Relaxed structures: Fm-3m NbN(100) on Fd-3m LaMg2(100)

4 cells of NbN(100) on 1 of LaMg2(100), with [01-1] along [011]; the film is strained by −0.6% and −0.6% in the plane and +0.5% along its normal. The learned potential PET-MAD placed the film on the substrate, for up to three pairs of terminations. DFT then relaxed up to 6 Å on each side of the interface, with the rest of the substrate held and the rest of the film rigid, and the same atoms of each slab alone.

The interface (6 La, 12 Mg, 24 N and 24 Nb atoms), relaxed in r2SCAN+rVV10:
66
Lattice="6.1934 0 0 0 6.1934 0 0 0 38.4" pbc="T T F"
La 3.102 3.091 6.896
Mg 1.529 6.189 7.664
Mg 4.658 6.191 7.66
La 0 3.091 8.711
Mg 3.101 1.547 9.86
Mg 3.099 4.644 9.858
La 6.191 0.003 10.939
Mg 1.548 3.097 12.009
Mg 4.645 3.097 12.009
La 3.097 0 13.104
Mg 0 1.554 14.243
Mg 0 4.642 14.242
La 3.096 3.098 15.242
Mg 1.54 0.003 16.399
Mg 4.654 0.002 16.399
La 0.001 3.098 17.739
Mg 3.114 1.605 18.395
Mg 3.08 4.595 18.392
N 6.162 1.639 20.207
N 0.033 4.563 20.202
Nb 1.387 0.017 20.525
N 3.118 1.516 20.516
N 3.077 4.687 20.514
Nb 4.806 6.182 20.526
Nb 1.537 3.032 20.633
Nb 4.659 3.174 20.632
Nb 0.058 1.521 22.555
Nb 6.139 4.683 22.554
N 4.591 0.069 22.68
Nb 3.02 1.626 22.685
Nb 3.176 4.578 22.685
N 1.605 6.134 22.68
N 4.716 3.004 22.758
N 1.479 3.198 22.76
N 6.056 1.541 24.802
N 0.137 4.66 24.801
Nb 1.541 0.157 24.935
N 3.244 1.556 24.892
Nb 1.532 2.934 24.934
Nb 4.661 3.267 24.933
N 2.95 4.645 24.891
Nb 4.653 6.043 24.935
N 1.552 0.005 27.075
N 4.649 0.005 27.075
Nb 0.004 1.554 27.075
Nb 3.1 1.554 27.075
N 1.552 3.102 27.075
N 4.649 3.102 27.075
Nb 0.004 4.65 27.075
Nb 3.1 4.65 27.075
N 0.004 1.554 29.242
N 3.101 1.554 29.242
N 0.004 4.651 29.242
N 3.101 4.651 29.242
Nb 1.552 0.006 29.438
Nb 4.649 0.006 29.438
Nb 1.552 3.102 29.438
Nb 4.649 3.102 29.438
Nb 0.01 1.552 31.362
Nb 3.107 1.552 31.362
Nb 0.01 4.649 31.362
Nb 3.107 4.649 31.362
N 1.56 0.005 31.641
N 4.657 0.005 31.641
N 1.56 3.102 31.641
N 4.657 3.102 31.641

The slab of Fd-3m LaMg2(100) alone (6 La and 12 Mg atoms), relaxed in r2SCAN+rVV10:
18
Lattice="6.1934 0 0 0 6.1934 0 0 0 25.6" pbc="T T F"
La 3.102 3.091 7.048
Mg 1.529 6.189 7.817
Mg 4.658 6.191 7.813
La 0 3.091 8.864
Mg 3.101 1.547 10.013
Mg 3.099 4.644 10.011
La 6.191 0.003 11.092
Mg 1.548 3.097 12.162
Mg 4.645 3.097 12.162
La 3.097 0 13.256
Mg 0 1.557 14.367
Mg -0.001 4.637 14.366
La 3.096 3.096 15.485
Mg 1.533 0 16.535
Mg 4.663 0 16.534
La 0.003 3.098 17.578
Mg 3.099 1.563 18.612
Mg 3.099 4.633 18.614

The strained slab of Fm-3m NbN(100) alone (24 N and 24 Nb atoms), relaxed in r2SCAN+rVV10:
48
Lattice="6.1934 0 0 0 6.1934 0 0 0 25.6" pbc="T T F"
N 0.121 1.419 7.147
N 3.188 1.439 7.149
N 0.092 4.536 7.149
N 3.218 4.516 7.147
Nb 1.643 2.997 7.469
Nb 4.766 2.958 7.469
Nb 1.669 6.054 7.469
Nb 4.739 6.094 7.469
N 1.637 0.021 9.536
Nb 3.333 1.421 9.468
Nb 6.17 1.438 9.464
N 1.671 2.839 9.536
N 4.734 3.118 9.536
Nb 0.236 4.517 9.468
Nb 3.073 4.535 9.464
N 4.768 5.935 9.536
N 0.103 1.292 11.671
N 3.204 1.576 11.673
N 3.2 4.388 11.672
N 0.108 4.673 11.673
Nb 1.505 2.979 11.753
Nb 4.9 2.985 11.752
Nb 1.803 6.082 11.752
Nb 4.601 6.076 11.753
Nb 0.111 1.428 13.894
Nb 3.208 1.428 13.894
N 1.659 2.977 13.894
N 4.756 2.977 13.894
Nb 0.111 4.525 13.894
Nb 3.208 4.525 13.894
N 1.659 6.073 13.894
N 4.756 6.073 13.894
N 0.112 1.429 16.061
N 3.208 1.429 16.061
N 0.112 4.526 16.061
N 3.208 4.526 16.061
Nb 1.66 2.977 16.258
Nb 4.756 2.977 16.258
Nb 1.66 6.074 16.258
Nb 4.756 6.074 16.258
Nb 0.117 1.427 18.182
Nb 3.214 1.427 18.182
Nb 0.117 4.524 18.182
Nb 3.214 4.524 18.182
N 1.667 2.977 18.461
N 4.764 2.977 18.461
N 1.667 6.073 18.461
N 4.764 6.073 18.461

The interface (6 La, 12 Mg, 24 N and 24 Nb atoms), relaxed in r2SCAN+rVV10:
66
Lattice="6.1934 0 0 0 6.1934 0 0 0 38.4" pbc="T T F"
Mg 1.531 0.002 6.971
Mg 4.656 6.193 6.973
La 6.184 3.093 8.015
Mg 3.096 1.57 9.023
Mg 3.092 4.625 9.021
La 6.188 0.003 9.991
Mg 1.549 3.096 11.195
Mg 4.645 3.099 11.191
La 3.097 0 12.255
Mg 0 1.548 13.35
Mg 0 4.645 13.35
La 3.096 3.145 14.615
Mg 1.618 0.017 15.425
Mg 4.573 0.017 15.417
La 6.188 2.953 16.799
Mg 3.093 1.544 17.935
La 6.184 5.635 18.126
Mg 3.09 4.628 18.175
N 0.004 1.628 20.09
N 3.081 1.895 20.164
Nb 1.422 3.24 20.443
Nb 4.747 3.222 20.45
Nb 1.683 0.32 20.54
Nb 4.517 0.343 20.543
N 3.093 4.817 20.494
N 6.185 4.926 20.51
Nb 3.087 1.711 22.485
Nb 6.184 1.834 22.453
N 1.627 3.304 22.607
N 4.558 3.338 22.625
Nb 0.013 4.76 22.634
N 1.433 0.227 22.668
N 4.72 0.19 22.68
Nb 3.05 4.949 22.653
N 0.132 1.779 24.73
N 2.961 1.766 24.745
N 3.255 4.86 24.843
N 6.032 4.874 24.825
Nb 1.549 0.064 24.85
Nb 4.651 0.398 24.887
Nb 4.644 3.148 24.889
Nb 1.541 3.474 24.854
N 1.535 0.219 27.008
N 4.632 0.219 27.008
Nb 3.084 1.768 27.008
Nb 6.18 1.768 27.008
N 1.535 3.316 27.008
N 4.632 3.316 27.008
Nb 3.084 4.864 27.008
Nb 6.18 4.864 27.008
N 3.084 1.768 29.175
N 6.181 1.768 29.175
N 3.084 4.865 29.175
N 6.181 4.865 29.175
Nb 1.536 0.22 29.371
Nb 4.632 0.22 29.371
Nb 1.536 3.316 29.371
Nb 4.632 3.316 29.371
Nb 3.09 1.766 31.296
Nb 6.187 1.766 31.296
Nb 3.09 4.863 31.296
Nb 6.187 4.863 31.296
N 1.544 0.219 31.575
N 4.64 0.219 31.575
N 1.544 3.316 31.575
N 4.64 3.316 31.575

The slab of Fd-3m LaMg2(100) alone (6 La and 12 Mg atoms), relaxed in r2SCAN+rVV10:
18
Lattice="6.1934 0 0 0 6.1934 0 0 0 25.6" pbc="T T F"
Mg 1.531 0.002 7.048
Mg 4.656 6.193 7.049
La 6.184 3.093 8.091
Mg 3.096 1.57 9.1
Mg 3.092 4.625 9.098
La 6.188 0.003 10.068
Mg 1.549 3.096 11.272
Mg 4.645 3.099 11.268
La 3.097 0 12.331
Mg 0 1.548 13.426
Mg 0 4.645 13.426
La 3.096 3.098 14.531
Mg 1.538 0.001 15.617
Mg 4.656 0 15.617
La 0 3.096 16.76
Mg 3.097 1.585 17.82
Mg 3.096 4.608 17.819
La 0.001 6.191 18.596

The interface (6 La, 12 Mg, 24 N and 24 Nb atoms), relaxed in r2SCAN+rVV10:
66
Lattice="6.1934 0 0 0 6.1934 0 0 0 40.32" pbc="T T F"
Mg 4.965 6.186 7.445
La 0.02 3.088 8.458
Mg 3.111 1.541 9.367
Mg 3.111 4.647 9.367
La 6.163 0.003 10.429
Mg 1.559 3.096 11.562
Mg 4.645 3.097 11.569
La 3.091 6.192 12.683
Mg 0 1.548 13.716
Mg 0 4.645 13.716
La 3.086 3.091 14.946
Mg 1.571 6.191 15.991
Mg 4.639 6.191 15.961
La 0.028 3.095 16.819
Mg 3.087 1.57 18.258
Mg 3.092 4.623 18.25
La 6.082 0.006 19.297
Mg 5.175 3.1 19.86
N 2.07 6.19 21.505
N 2.311 3.118 21.623
N 5.347 0.014 21.778
Nb 3.63 1.452 21.861
Nb 0.786 1.654 21.922
N 5.27 3.101 21.942
Nb 0.757 4.545 21.925
Nb 3.651 4.767 21.862
Nb 2.292 0.009 23.87
Nb 2.137 3.113 23.919
Nb 5.201 0.008 23.953
N 0.636 1.457 24.041
N 3.78 1.659 24.016
N 3.76 4.559 24.009
N 0.664 4.785 24.032
Nb 5.418 3.141 24.067
N 2.211 6.052 26.116
N 5.31 0.152 26.174
N 5.293 2.938 26.242
N 2.207 3.231 26.168
Nb 0.501 4.648 26.233
Nb 3.913 4.658 26.247
Nb 0.825 1.532 26.274
Nb 3.589 1.532 26.271
Nb 2.207 0.023 28.395
Nb 5.303 0.023 28.395
N 0.658 1.572 28.395
N 3.755 1.572 28.395
Nb 2.207 3.12 28.395
Nb 5.303 3.12 28.395
N 0.658 4.669 28.395
N 3.755 4.669 28.395
N 2.207 0.024 30.562
N 5.304 0.024 30.562
N 2.207 3.121 30.562
N 5.304 3.121 30.562
Nb 0.658 1.572 30.759
Nb 3.755 1.572 30.759
Nb 0.658 4.669 30.759
Nb 3.755 4.669 30.759
Nb 2.213 0.022 32.683
Nb 5.31 0.022 32.683
Nb 2.213 3.119 32.683
Nb 5.31 3.119 32.683
N 0.666 1.572 32.962
N 3.763 1.572 32.962
N 0.666 4.669 32.962
N 3.763 4.669 32.962

The slab of Fd-3m LaMg2(100) alone (6 La and 12 Mg atoms), relaxed in r2SCAN+rVV10:
18
Lattice="6.1934 0 0 0 6.1934 0 0 0 25.6" pbc="T T F"
Mg 4.965 6.186 6.513
La 0.02 3.088 7.526
Mg 3.111 1.541 8.435
Mg 3.111 4.647 8.435
La 6.163 0.003 9.497
Mg 1.559 3.096 10.63
Mg 4.645 3.097 10.637
La 3.091 6.192 11.751
Mg 0 1.548 12.785
Mg 0 4.645 12.785
La 3.076 3.099 13.86
Mg 1.544 0.001 14.997
Mg 4.662 0.001 14.989
La 0.002 3.096 16.114
Mg 3.111 1.555 17.194
Mg 3.11 4.644 17.194
La 0.027 0.005 18.116
Mg 4.955 3.102 19.154
